Relaxed structures from a DFT study of CH3NCH2 adsorbed on W(110)

They can include metastable forms and reference structures, such as a clean host or a free molecule. Learned potentials proposed many of the starting structures, and made any amorphous part.

A slab (C2H5NW64), relaxed in rev-vdW-DF2 with the first 32 atoms held:
72
Lattice="10.9878 0 0 -3.6626 10.3594 0 0 0 25" pbc="T T F"
W 0 0 6
W 2.747 0 6
W 5.494 0 6
W 8.241 0 6
W -0.916 2.59 6
W 1.831 2.59 6
W 4.578 2.59 6
W 7.325 2.59 6
W -1.831 5.18 6
W 0.916 5.18 6
W 3.663 5.18 6
W 6.41 5.18 6
W -2.747 7.769 6
W 0 7.769 6
W 2.747 7.769 6
W 5.494 7.769 6
W 0.916 1.295 8.243
W 3.663 1.295 8.243
W 6.41 1.295 8.243
W 9.156 1.295 8.243
W 0 3.885 8.243
W 2.747 3.885 8.243
W 5.494 3.885 8.243
W 8.241 3.885 8.243
W -0.916 6.475 8.243
W 1.831 6.475 8.243
W 4.578 6.475 8.243
W 7.325 6.475 8.243
W -1.831 9.064 8.243
W 0.916 9.064 8.243
W 3.663 9.064 8.243
W 6.41 9.064 8.243
W 5.485 0.01 10.502
W 8.234 0.01 10.489
W 10.982 0.005 10.48
W -0.912 2.591 10.488
W 1.844 2.581 10.499
W 4.587 2.588 10.504
W 7.339 2.592 10.479
W -1.831 5.182 10.494
W 0.918 5.175 10.488
W 3.655 5.183 10.478
W 6.406 5.183 10.493
W -0.001 7.755 10.475
W 2.74 7.772 10.484
W 5.492 7.773 10.486
W 8.236 7.771 10.494
W -0.919 10.352 10.492
W 5.494 3.939 12.621
W -0.913 6.472 12.649
W -1.875 9.057 12.634
W 0.912 1.291 12.657
W 6.427 1.266 12.729
W 9.138 1.294 12.66
W 0 3.884 12.657
W 2.745 3.91 12.658
W 8.242 3.879 12.653
W 1.835 6.483 12.656
W 4.572 6.49 12.655
W 7.33 6.475 12.662
W 0.931 9.062 12.671
W 3.667 9.064 12.653
W 6.4 9.068 12.658
W 3.647 1.307 12.765
N 5.091 1.265 14.426
C 4.321 0.073 14.544
H 1.298 9.481 14.679
H 3.564 0.086 15.343
H 5.455 3.161 15.291
C 5.12 2.156 15.594
H 4.12 2.239 16.049
H 5.832 1.76 16.338

A slab (C2H5NW64), relaxed in rev-vdW-DF2 with the first 32 atoms held:
72
Lattice="10.9878 0 0 -3.6626 10.3594 0 0 0 25" pbc="T T F"
W 0 0 6
W 2.747 0 6
W 5.494 0 6
W 8.241 0 6
W -0.916 2.59 6
W 1.831 2.59 6
W 4.578 2.59 6
W 7.325 2.59 6
W -1.831 5.18 6
W 0.916 5.18 6
W 3.663 5.18 6
W 6.41 5.18 6
W -2.747 7.769 6
W 0 7.769 6
W 2.747 7.769 6
W 5.494 7.769 6
W 0.916 1.295 8.243
W 3.663 1.295 8.243
W 6.41 1.295 8.243
W 9.156 1.295 8.243
W 0 3.885 8.243
W 2.747 3.885 8.243
W 5.494 3.885 8.243
W 8.241 3.885 8.243
W -0.916 6.475 8.243
W 1.831 6.475 8.243
W 4.578 6.475 8.243
W 7.325 6.475 8.243
W -1.831 9.064 8.243
W 0.916 9.064 8.243
W 3.663 9.064 8.243
W 6.41 9.064 8.243
W -0.001 0.002 10.481
W 2.745 0.009 10.489
W 5.494 0 10.492
W 1.819 2.601 10.494
W 4.569 2.591 10.491
W 7.305 2.571 10.461
W 10.065 2.598 10.494
W 0.913 5.187 10.496
W 3.663 5.18 10.491
W 6.412 5.176 10.504
W 9.152 5.184 10.5
W -2.738 7.764 10.502
W 0.021 7.782 10.465
W 2.755 7.767 10.49
W 5.508 7.756 10.496
W 4.58 10.351 10.485
W 6.397 1.286 12.647
W 9.159 1.265 12.643
W -1.823 9.112 12.631
W 0.919 9.06 12.648
W 0.887 1.325 12.659
W 3.66 1.301 12.659
W 8.203 3.808 12.656
W -0.032 3.902 12.707
W 2.724 3.893 12.659
W 5.483 3.883 12.657
W -0.891 6.517 12.696
W 1.829 6.476 12.658
W 4.602 6.465 12.663
W 3.67 9.056 12.655
W 6.442 9.052 12.659
W 7.336 6.49 12.754
C -1.657 4.734 14.384
N -2.14 6.115 14.354
H 8.459 4.024 14.692
H -0.902 4.545 15.171
H -2.483 7.838 15.519
C -2.209 6.783 15.662
H -1.227 6.73 16.165
H 8.018 6.299 16.297

A slab (C2H5NW64), relaxed in rev-vdW-DF2 with the first 32 atoms held:
72
Lattice="10.9878 0 0 -3.6626 10.3594 0 0 0 25" pbc="T T F"
W 0 0 6
W 2.747 0 6
W 5.494 0 6
W 8.241 0 6
W -0.916 2.59 6
W 1.831 2.59 6
W 4.578 2.59 6
W 7.325 2.59 6
W -1.831 5.18 6
W 0.916 5.18 6
W 3.663 5.18 6
W 6.41 5.18 6
W -2.747 7.769 6
W 0 7.769 6
W 2.747 7.769 6
W 5.494 7.769 6
W 0.916 1.295 8.243
W 3.663 1.295 8.243
W 6.41 1.295 8.243
W 9.156 1.295 8.243
W 0 3.885 8.243
W 2.747 3.885 8.243
W 5.494 3.885 8.243
W 8.241 3.885 8.243
W -0.916 6.475 8.243
W 1.831 6.475 8.243
W 4.578 6.475 8.243
W 7.325 6.475 8.243
W -1.831 9.064 8.243
W 0.916 9.064 8.243
W 3.663 9.064 8.243
W 6.41 9.064 8.243
W 0.008 0.001 10.485
W 8.252 0.026 10.461
W -0.916 2.59 10.492
W 1.836 2.583 10.49
W 4.578 2.59 10.491
W 7.321 2.599 10.491
W 0.911 5.156 10.465
W 3.654 5.18 10.497
W 6.395 5.188 10.494
W 9.148 5.179 10.489
W 0.008 7.763 10.502
W 2.741 7.772 10.501
W 5.484 7.774 10.494
W 8.238 7.77 10.48
W -0.898 10.351 10.496
W 1.835 10.358 10.504
W 9.16 1.31 12.647
W 0.005 3.883 12.648
W -0.958 6.451 12.631
W 6.439 9.073 12.643
W 0.925 1.291 12.655
W 3.68 1.276 12.663
W 6.408 1.306 12.657
W 2.745 3.887 12.658
W 5.478 3.904 12.659
W 8.234 3.886 12.659
W 1.797 6.437 12.698
W 4.551 6.499 12.707
W 7.287 6.492 12.659
W -1.808 9.038 12.658
W 3.723 9.127 12.656
W 0.906 9.05 12.754
N 1.764 7.751 14.353
C 3.228 7.754 14.384
H 3.606 8.812 14.693
H 3.657 7.104 15.17
H 0.028 7.532 15.527
C 1.115 7.612 15.666
H 1.482 6.705 16.177
H 1.332 8.494 16.29

A slab (C2H5NW64), relaxed in rev-vdW-DF2 with the first 32 atoms held:
72
Lattice="10.9878 0 0 -3.6626 10.3594 0 0 0 25" pbc="T T F"
W 0 0 6
W 2.747 0 6
W 5.494 0 6
W 8.241 0 6
W -0.916 2.59 6
W 1.831 2.59 6
W 4.578 2.59 6
W 7.325 2.59 6
W -1.831 5.18 6
W 0.916 5.18 6
W 3.663 5.18 6
W 6.41 5.18 6
W -2.747 7.769 6
W 0 7.769 6
W 2.747 7.769 6
W 5.494 7.769 6
W 0.916 1.295 8.243
W 3.663 1.295 8.243
W 6.41 1.295 8.243
W 9.156 1.295 8.243
W 0 3.885 8.243
W 2.747 3.885 8.243
W 5.494 3.885 8.243
W 8.241 3.885 8.243
W -0.916 6.475 8.243
W 1.831 6.475 8.243
W 4.578 6.475 8.243
W 7.325 6.475 8.243
W -1.831 9.064 8.243
W 0.916 9.064 8.243
W 3.663 9.064 8.243
W 6.41 9.064 8.243
W 5.515 0.013 10.464
W 1.83 2.592 10.481
W 4.576 2.599 10.489
W 7.325 2.59 10.492
W 10.074 2.582 10.485
W 0.908 5.188 10.494
W 3.65 5.191 10.494
W 6.4 5.181 10.491
W 9.136 5.161 10.461
W -2.744 7.766 10.504
W -0.004 7.774 10.501
W 2.744 7.777 10.497
W 5.494 7.769 10.491
W -3.649 10.346 10.495
W -0.907 10.354 10.502
W 4.586 10.357 10.49
W 3.671 1.343 12.631
W 6.413 1.291 12.648
W 0.001 3.854 12.643
W 8.228 3.876 12.647
W 0.948 1.282 12.658
W 9.164 1.287 12.655
W 2.718 3.915 12.659
W 5.49 3.891 12.659
W -0.954 6.396 12.657
W 1.798 6.491 12.708
W 4.554 6.483 12.659
W 7.314 6.472 12.657
W 0.941 9.109 12.696
W 3.66 9.066 12.658
W 6.433 9.055 12.663
W -1.82 9.078 12.753
C 0.176 7.317 14.385
N -0.307 8.699 14.351
H -0.696 6.611 14.698
H 0.932 7.13 15.171
H 2.983 0.055 15.516
C -0.392 9.364 15.661
H 0.585 9.322 16.172
H -1.152 8.868 16.288
